Relaxed structures: amorphous Ge14Se58S14Te14

A learned potential made each cell by melting and quenching, and DFT then relaxed it at 0 K.

A cell of the glass, with its volume free (14 Ge, 14 S, 58 Se and 14 Te atoms), relaxed in r2SCAN+rVV10:
100
Lattice="14.6661 0 0 0 14.6661 0 0 0 14.6661" pbc="T T T"
Se 10.016 2.927 0.128
Ge 3.171 3.958 0.244
S 4.96 2.57 0.342
Se 6.403 12.678 0.417
Se 13.573 12.702 0.438
Se 8.984 5.027 0.492
Se 4.341 6.031 0.666
Se 12.613 7.526 0.933
Se 2.366 10.905 0.909
S 14.259 9.074 1.087
S 2.874 7.558 1.226
Te 14.546 5.043 1.536
Se 12.768 1.355 1.554
Se 14.502 14.453 1.702
Se 1.594 3.122 1.773
Te 11.955 11.662 2.094
Se 6.972 13.815 2.381
Te 3.798 0.371 2.79
Te 4.177 11.014 2.8
Te 6.933 6.207 2.882
S 9.086 13.175 2.879
Se 13.797 10.073 2.953
Se 0.944 6.481 3.348
Se 9.183 7.257 3.386
Se 7.252 2.113 3.567
Se 11.772 1.368 3.665
S 5.215 7.675 3.82
Se 3.169 12.88 4.127
Se 4.933 1.998 4.324
S 7.188 10.451 4.487
Se 13.005 3.145 4.649
Se 12.29 7.438 4.677
Ge 8.83 11.949 4.739
Te 10.478 5.486 4.848
Se 10.61 10.396 5.064
Te 7.881 3.946 5.193
Te 14.326 6.196 5.517
Se 1.951 2.773 5.911
Se 12.462 11.747 5.876
Ge 5.059 7.634 6.046
Se 6.021 13.37 6.129
Ge 14.395 2.026 6.232
S 14.313 14.436 6.219
Ge 6.171 10.998 6.436
S 3.314 6.355 6.634
Se 4.181 9.77 6.622
Se 14.008 10.198 6.634
Se 8.333 13.384 6.616
Se 9.402 2.369 6.654
Se 7.18 7.171 6.989
Te 10.71 7.665 7.74
Te 5.247 3.339 7.867
Ge 13.303 0.108 8.181
Ge 2.676 2.92 8.181
Se 7.701 10.569 8.239
S 13.599 2.327 8.318
Se 11.035 14.1 8.275
Se 4.082 14.608 8.349
Se 3.384 12.396 8.554
Se 8.991 3.007 8.853
Ge 3.366 6.177 8.88
Se 6.818 8.48 8.907
Ge 13.408 9.517 8.884
S 14.084 7.381 9.104
S 11.192 9.649 9.081
Se 1.52 4.721 9.21
S 10.641 4.342 9.474
Se 2.417 1.086 9.657
Se 5.299 5.075 9.718
Se 9.685 6.311 9.706
S 14.228 13.572 9.803
Se 3.199 8.162 10.124
Se 4.856 11.722 10.253
Se 10.816 0.443 10.396
Se 0.246 10.439 10.507
Ge 0.862 8.152 10.658
Ge 12.575 13.797 11.338
Se 5.591 1.185 11.433
Se 14.133 1.973 11.656
Se 8.086 12.196 11.79
Se 12.097 11.56 11.945
Se 3.363 11.364 12.047
Se 2.044 13.276 12.313
Se 9.399 8.585 12.421
Se 10.769 3.164 12.583
Se 2.614 3.618 12.627
Se 13.032 3.84 12.635
Se 7.477 1.395 12.808
Te 0.675 6.772 12.832
S 13.605 0.292 12.979
Te 7.029 7.78 13.027
Ge 4.008 1.746 13.125
Te 7.365 5.106 13.096
Te 12.609 7.241 13.064
Ge 10.063 11.871 13.1
Ge 7.834 13.814 13.533
Se 2.9 14.521 14.09
Se 9.999 9.832 14.346
Se 10.081 13.904 14.34
Se 3.385 9.213 14.395

A cell of the glass, with its volume free (14 Ge, 14 S, 58 Se and 14 Te atoms), relaxed in r2SCAN+rVV10:
100
Lattice="14.6019 0 0 0 14.6019 0 0 0 14.6019" pbc="T T T"
Se 6.661 10.406 0.231
Ge 12.927 11.103 0.187
Te 2.49 9.871 0.518
Se 11.126 3.35 0.709
Se 4.148 7.966 0.759
S 0.253 12.151 0.759
Se 13.086 8.91 1.084
S 11.35 12.337 1.22
Se 4.976 0.729 1.307
Ge 13.056 2.004 1.252
S 0.333 3.245 1.277
Ge 6.824 13.861 1.582
Se 8.909 0.407 1.661
Se 2.616 6.445 1.769
Se 9.909 10.847 2.017
Se 3.374 13.852 2.345
Se 9.744 7.307 2.498
Se 4.549 11.831 2.622
Se 6.467 5.632 2.706
Ge 11.33 9.054 2.683
Se 10.214 3.536 2.854
Se 13.34 6.06 3.082
Se 3.232 3.193 3.202
Ge 4.155 5.35 3.21
Se 12.946 0.887 3.375
Ge 11.068 5.619 3.572
Se 1.391 9.329 3.616
Se 6.652 12.637 3.605
Te 9.294 14.098 4.053
Te 0.561 1.416 4.437
Se 4.86 2.031 4.447
Te 1.832 11.681 4.545
S 12.145 9.313 4.756
Ge 6.462 6.414 4.958
Ge 13.441 7.511 4.978
Se 8.263 1.565 5.286
S 4.226 6.318 5.26
S 1.026 7.927 5.318
Se 7.232 8.605 5.401
Se 14.491 3.642 5.518
Se 9.27 11.336 5.582
Se 14.172 12.273 5.562
Te 4.825 9.499 5.848
Se 10.659 5.651 5.937
S 7.564 4.809 6.069
Se 3.794 1.538 6.459
Se 12.775 6.219 6.836
Se 5.406 11.467 7.309
Se 9.053 1.264 7.454
Se 0.198 12.406 7.848
Te 11.463 12.401 7.93
Se 4.834 2.937 8.026
Te 0.495 3.357 7.986
Te 8.767 11.71 7.973
Te 3.524 5.177 8.066
Se 7.394 5.509 8.194
Se 9.634 8.228 8.246
Te 2.47 8.432 8.229
Se 0.997 14.518 8.341
Te 7.475 14.225 8.509
Se 13.703 1.351 8.658
S 9.375 6.056 8.862
Te 13.25 9.64 8.936
Ge 4.973 10.748 9.606
Se 0.452 7.938 9.855
Se 4.431 8.474 9.877
Se 11.041 8.899 9.992
Se 11.828 13.519 10.225
Se 3.206 12.188 10.273
Se 2.307 5.183 10.383
Se 3.342 1.419 10.801
Se 10.116 1.402 10.808
Se 6.926 11.32 10.887
S 5.757 4.318 11.061
Se 9.461 3.561 11.532
Ge 3.671 3.67 11.558
Se 7.761 9.162 11.559
S 0.374 13.743 11.713
Se 10.96 12.095 11.855
S 6.725 0.927 11.991
Te 12.849 6.508 11.965
S 0.022 2.785 12.075
Ge 1.474 1.046 12.165
Ge 7.215 3.09 12.248
Se 12.914 10.813 12.417
S 9.11 6.451 12.503
Se 3.28 11.468 12.496
Te 8.898 14.6 12.559
Se 1.765 9.587 12.705
Se 0.22 6.242 13.536
Se 10.95 7.225 13.578
Se 8.6 9.809 13.674
Ge 0.829 3.938 13.79
Se 3.235 3.935 13.867
Se 7.476 6.118 13.909
Ge 0.14 13.875 13.955
Se 12.651 0.392 14.149
Se 6.394 12.637 14.164
S 1.931 0.536 14.301
Se 7.314 3.826 14.525

A cell of the glass, with its volume free (14 Ge, 14 S, 58 Se and 14 Te atoms), relaxed in r2SCAN+rVV10:
100
Lattice="14.5813 0 0 0 14.5813 0 0 0 14.5813" pbc="T T T"
S 5.967 12.631 0.221
S 14.072 14.214 0.15
Se 10.602 1.096 0.264
Te 4.961 1.288 0.427
Se 11.495 5.44 0.414
Se 10.689 7.623 0.45
S 4.329 6.566 0.834
Se 14.192 9.65 0.944
Se 8.928 2.52 0.997
Se 1.336 4.74 1.128
Se 1.539 11.009 1.252
Se 8.516 7.366 1.443
S 5.744 9.706 1.404
Se 1.69 2.433 1.576
Te 7.869 13.224 1.643
Te 11.901 12.212 2.414
Se 5.426 7.848 2.492
Se 2.549 13.991 2.452
Ge 12.106 5.167 2.701
Se 12.344 2.786 2.918
S 13.91 6.379 3.187
S 4.925 4.464 3.519
Se 7.495 1.164 3.604
Se 7.109 4.783 3.648
Se 11.133 9.78 3.727
Se 10.763 14.062 3.735
Se 3.618 0.911 3.937
Te 8.625 9.866 3.903
Te 2.639 8.352 4.04
Se 13.939 11.714 4.017
Te 0.563 13.885 4.188
Se 10.38 5.778 4.256
Se 3.263 10.785 4.277
Se 14.19 2.808 4.36
Te 5.743 14.351 4.803
Se 7.893 3.047 5.01
Se 1.932 4.956 5.097
Ge 13.602 7.159 5.255
Se 11.192 7.687 5.356
Se 8.215 11.828 5.549
Ge 4.249 5.15 5.558
Se 0.577 8.876 5.615
Ge 11.169 13.626 6.081
Se 5.089 7.305 6.15
Te 4.955 10.823 6.272
Ge 13.289 2.209 6.478
S 11.315 3.183 6.635
S 9.347 0.148 6.872
S 11.104 11.577 6.938
Se 13.263 14.425 6.865
S 4.834 3.537 6.998
Se 13.455 5.811 7.193
Ge 1.01 4.818 7.294
Se 6.888 6.49 7.47
Se 7.718 10.96 7.742
Te 3.612 0.139 7.874
Ge 10.213 1.863 8.039
Se 0.452 2.634 8.052
Se 13.082 9.061 8.074
Se 3.459 9.869 8.138
Se 13.042 11.426 8.073
Se 8.393 3.239 8.68
Ge 4.279 4.546 8.907
Se 2.349 5.966 8.855
Se 10.971 8.44 8.873
Se 1.985 13.25 9.158
Te 7.691 13.085 9.282
Se 5.986 6.082 9.6
Se 4.943 1.216 9.738
Se 3.389 11.481 9.824
Se 11.481 1.098 9.895
S 3.708 2.957 10.372
Se 11.576 3.246 10.833
Ge 9.212 3.336 10.924
Se 8.472 8.345 10.885
Se 10.519 11.886 10.934
Se 13.763 6.781 11.086
Se 6.683 11.638 11.08
Se 14.002 12.648 11.16
Te 11.26 7.608 11.337
Ge 8.755 10.531 11.656
Te 12.621 10.51 11.834
S 8.309 1.594 11.991
Te 0.617 8.599 12.097
Se 8.546 5.088 12.366
Se 2.005 0.647 12.497
Se 6.144 8.091 12.639
Ge 0.682 13.319 13.027
S 14.025 3.189 13.231
Te 1.418 4.573 13.194
Se 5.703 14.133 13.244
Ge 7.803 3.142 13.542
Se 2.18 11.52 13.666
Se 5.472 3.44 13.825
Se 3.965 7.948 13.843
Se 9.075 10.404 14.033
Ge 0.609 1.524 14.201
Se 9.605 13.539 14.387
S 0.413 7.93 14.47
Ge 7.34 8.891 14.55

A cell of the glass, with its volume free (14 Ge, 14 S, 58 Se and 14 Te atoms), relaxed in r2SCAN+rVV10:
100
Lattice="14.5458 0 0 0 14.5458 0 0 0 14.5458" pbc="T T T"
Se 1.979 5.843 0.079
S 2.384 9.724 0.07
Te 8.922 5.807 0.175
Ge 11.827 12.684 0.265
Se 6.234 5.646 0.453
Se 8.422 10.024 0.564
Te 5.292 13.307 0.616
Se 12.259 3.386 0.688
Se 2.552 0.572 1.227
Se 8.403 2.384 1.382
Se 1.394 10.952 1.585
Te 3.365 2.921 1.729
Se 13.979 7.971 1.744
S 12.067 10.984 1.711
Te 0.069 0.418 1.774
S 11.178 14.194 1.811
Se 7.534 8.505 2.194
Se 13.079 4.179 2.772
Se 5.857 5.583 2.759
Se 5.097 12.017 2.779
Te 6.848 1.098 3.034
Te 4.509 7.775 3.031
Ge 10.992 12.353 3.122
Se 11.558 5.888 3.27
Se 8.632 12.047 3.306
Se 9.362 5.182 3.598
S 2.497 6.409 3.597
Ge 0.933 7.994 3.583
Se 2.137 10.073 3.664
Se 0.544 13.348 3.696
Ge 8.599 9.753 3.916
Se 3.671 2.662 4.302
S 10.687 9.085 4.364
Se 4.598 13.71 4.406
Se 12.411 1.518 4.611
S 7.735 1.836 5.14
Se 1.502 2.234 5.086
S 11.801 12.363 5.212
Ge 13.356 13.981 5.179
Se 13.843 7.605 5.269
S 0.462 4.131 5.577
S 9.14 0.466 5.882
Se 7.512 9.11 5.907
Te 8.732 5.057 6.121
Se 6.116 13.469 6.155
Ge 9.824 8.806 6.447
Se 10.939 1.556 6.471
Se 4.004 8.483 6.465
Se 14.221 9.486 6.632
Te 3.849 5.994 6.726
Se 10.373 6.622 7.237
S 0.879 12.293 7.429
Se 14.26 14.232 7.368
Se 5.071 11.865 7.522
Se 0.651 4.499 7.723
Se 10.577 10.656 7.788
Se 5.942 5.585 8.214
Se 3.695 1.041 8.296
Se 3.005 9.511 8.41
Se 13.687 2.858 8.642
Se 0.232 8.485 8.67
Se 5.944 1.496 8.807
Ge 3.812 13.309 8.97
Se 9.241 2.498 9.289
Se 12.627 7.569 9.291
Se 1.626 12.49 9.474
S 9.741 10.038 9.736
Te 6.384 8.787 9.911
Se 10.75 4.147 10.015
Se 11.683 14.364 10.01
Se 0.644 2.022 10.247
Se 3.898 8.231 10.191
Te 5.292 4.321 10.316
Se 13.298 11.071 10.402
Ge 11.704 9.322 10.604
S 8.132 13.792 10.634
Se 1.433 5.772 10.668
Se 9.2 5.824 10.688
Ge 9.724 0.784 10.889
Ge 6.241 0.4 10.956
Se 4.571 13.311 11.228
Ge 12.204 12.742 11.678
Se 6.858 10.409 11.792
Te 13.699 5.358 11.941
S 4.788 5.998 12.062
Te 13.969 2.609 12.406
Se 8.104 4.803 12.456
Ge 2.776 5.106 12.504
Se 14.19 8.197 12.509
Se 6.189 1.827 12.858
S 10.066 1.45 12.991
Se 2.853 2.847 12.95
Te 8.246 8.534 13.041
Se 10.334 12.133 13.023
Te 11.544 8.511 13.09
Se 13.655 13.434 13.482
Ge 8.12 1.006 14.039
Se 11.802 5.366 14.076
Se 7.729 13.216 14.349
Ge 0.949 7.958 14.494

A cell of the glass, with its volume free (14 Ge, 14 S, 58 Se and 14 Te atoms), relaxed in r2SCAN+rVV10:
100
Lattice="14.6454 0 0 0 14.6454 0 0 0 14.6454" pbc="T T T"
Se 11.32 5.845 0.016
Se 4.335 8.063 0.21
Se 13.464 9.083 0.382
Se 6.941 5.534 0.5
Ge 5.495 3.621 0.612
Se 14.291 4.013 0.61
Te 9.596 10.659 0.611
Te 7.062 9.695 0.795
Se 12 3.738 0.933
S 12.749 14.574 1.317
Se 3.323 4.22 1.406
Ge 12.793 7.117 1.445
Se 6.32 1.677 1.717
Se 2.699 2.023 2.007
Se 14.567 5.709 2.242
Te 0.854 11.853 2.307
Se 4.618 11.845 2.391
Se 3.785 7.509 2.507
S 11.261 7.617 3.047
Se 2.82 13.275 2.998
Ge 11.75 13.692 3.134
Se 9.419 14.139 3.147
Se 12.085 11.329 3.27
Se 9.555 1.857 3.402
Te 4.614 1.705 3.656
Se 8.672 5.488 3.742
Se 5.686 7.419 3.783
Se 6.386 5.084 3.898
S 14.562 8.504 4.192
Se 8.463 10.02 4.31
Se 4.524 10.443 4.253
Ge 12.512 7.833 4.836
Se 12.662 2.066 5.015
Se 13.087 14.376 4.984
S 2.287 6.092 5.064
Ge 10.611 10.775 5.056
S 10.498 2.126 5.367
Se 9.196 6.654 5.735
Se 2.14 2.415 5.752
Se 5.42 11.975 5.842
Ge 0.543 7.201 5.917
Se 13.165 5.92 6.095
Se 6.835 1.795 6.28
S 11.566 9.192 6.34
Ge 7.245 10.564 6.302
Se 10.369 12.651 6.445
Se 1.746 11.861 6.479
Ge 2.583 4.588 6.679
Se 14.576 10.616 7.137
Se 7.358 14.288 7.163
Se 4.897 4.721 7.267
Se 10.01 5.206 7.384
Se 6.481 8.565 7.476
Se 4.131 8.769 7.596
Se 2.943 1.402 7.712
Ge 5.103 2.409 7.77
Se 8.808 11.551 7.848
Se 0.816 8.533 7.887
S 8.207 4.532 8.48
Se 1.185 5.098 8.509
Se 2.496 12.895 8.53
Te 12.652 1.079 8.67
Ge 6.925 14.592 9.496
Ge 4.025 10.005 9.664
Te 11.62 10.952 9.794
Se 6.169 11.102 9.785
Se 11.404 2.898 9.929
Se 5.791 1.981 9.993
Se 9.687 7.721 9.96
S 2.234 11.296 9.975
Te 3.297 5.311 10.091
Se 13.188 6.049 10.144
Ge 8.371 5.776 10.334
S 5.549 13.123 10.532
Se 9.095 14.609 10.509
Se 13.068 3.945 11.207
S 6.336 6.192 11.216
Te 12.539 0.06 11.301
Te 9.407 11.508 11.281
S 0.261 8.928 11.39
Te 13.54 12.182 11.358
S 4.063 8.76 11.552
Se 9.199 4.447 12.138
Te 8.816 8.852 12.126
Se 2.139 5.62 12.296
Ge 2.08 8.008 12.309
Te 13.341 7.363 12.406
Se 8.156 0.132 12.735
Se 3.158 0.253 12.894
Ge 6.976 4.82 12.889
S 5.568 3.108 13.062
S 6.483 10.88 13.334
Se 4.441 11.584 13.457
Se 11.013 9.012 13.757
Te 9.87 1.527 13.902
Se 1.065 14.597 13.976
Te 1.109 12.048 14.229
Se 4.698 13.865 14.272
Se 11.375 14.061 14.344
Se 2.03 8.659 14.626

A cell of the glass, with its volume free (14 Ge, 14 S, 58 Se and 14 Te atoms), relaxed in r2SCAN+rVV10:
100
Lattice="14.5562 0 0 0 14.5562 0 0 0 14.5562" pbc="T T T"
Se 2.104 4.215 0.079
S 6.142 13.388 0.116
Se 6.664 6.802 0.287
Se 12.228 13.325 0.485
Se 8.423 9.816 0.572
Se 9.746 1.053 0.764
Te 3.783 10.433 0.824
Ge 14.474 4.562 0.937
S 14.056 6.767 0.958
Ge 10.769 10.175 0.955
Se 5.792 4.82 1.109
Se 3.038 14.401 1.356
Ge 11.892 6.823 1.544
Se 1.505 9.713 1.669
Ge 5.36 14.36 2.012
S 11.24 12.135 2.096
Se 6.335 1.895 2.363
S 11.54 8.79 2.542
Te 8.257 12.498 2.918
Se 10.378 1.556 2.964
S 0.594 11.253 2.955
Se 14.493 3.434 3.057
Se 2.24 2.967 3.159
Te 5.534 8.35 3.241
Se 9.189 5.24 3.303
Se 11.534 5.198 3.263
Se 2.258 6.865 3.339
Se 8.034 8.805 3.744
Se 5.832 12.804 3.775
Ge 9.133 -0.001 4.265
Ge 2.956 4.868 4.465
Se 5.331 5.018 4.613
Se 2.033 11.414 4.648
Se 2.367 13.738 4.621
Se 8.662 6.869 4.91
S 12.635 14.086 4.878
Se 13.672 7.263 5.088
Se 1.509 8.013 5.23
Se 11.051 10.646 5.5
Se 7.214 0.525 5.591
Te 4.643 9.468 5.564
Se 10.754 14.521 6.027
Se 4.183 1.649 6.142
S 0.488 1.756 6.408
Se 7.936 2.632 6.431
Ge 5.707 3.471 6.361
Se 13.624 12.782 6.371
S 1.99 4.902 6.489
Te 12.285 8.595 6.644
Ge 1.022 14.131 6.557
Ge 2.336 2.783 7.115
Te 12.613 3.773 7.23
Se 6.044 8.007 7.192
Te 9.142 10.573 7.163
Se 10.382 4.968 7.436
S 3.672 12.022 7.543
Se 5.704 12.728 7.958
S 5.384 4.679 8.202
Se 2.267 13.469 8.512
Se 11.951 1.704 8.554
Te 0.967 7.716 8.735
Se 8.846 14.108 8.729
Se 1.062 10.202 8.778
Se 9.882 11.941 9.14
S 6.019 1.425 9.306
Te 4.923 8.848 9.295
Se 2.339 2.821 9.487
Ge 10.406 5.815 9.638
S 8.341 6.73 9.622
Ge 4.686 3.181 9.698
Se 3.211 7.122 9.921
Se 11.902 7.589 10.238
Se 5.806 12.344 10.288
Se 13.202 12.796 10.43
Se 0.232 0.067 10.534
Se 9.235 0.733 10.674
Te 13.09 1.916 10.832
Ge 5.815 0.074 11.04
Te 0.021 10.841 11.08
Se 10.555 4.151 11.34
Se 13.522 6.515 11.581
Se 9.497 9.432 11.59
Se 4.865 4.413 11.713
Se 8.306 7.346 11.727
Se 7.181 4.181 12.025
S 7.757 0.109 12.237
Se 3.902 0.732 12.266
Se 1.868 5.693 12.822
Ge 11.928 5.322 12.917
Te 5.18 7.694 12.898
Te 8.09 11.061 12.915
Se 3.218 11.549 13.138
Se 12.034 10.192 13.485
Se 2.795 7.663 13.827
Ge 4.031 13.606 13.925
Se 12.816 3.486 14.152
Te 6.618 2.756 14.263
Se 10.432 6.604 14.255
Se 13.689 11.62 14.435
S 9.064 2.953 14.532
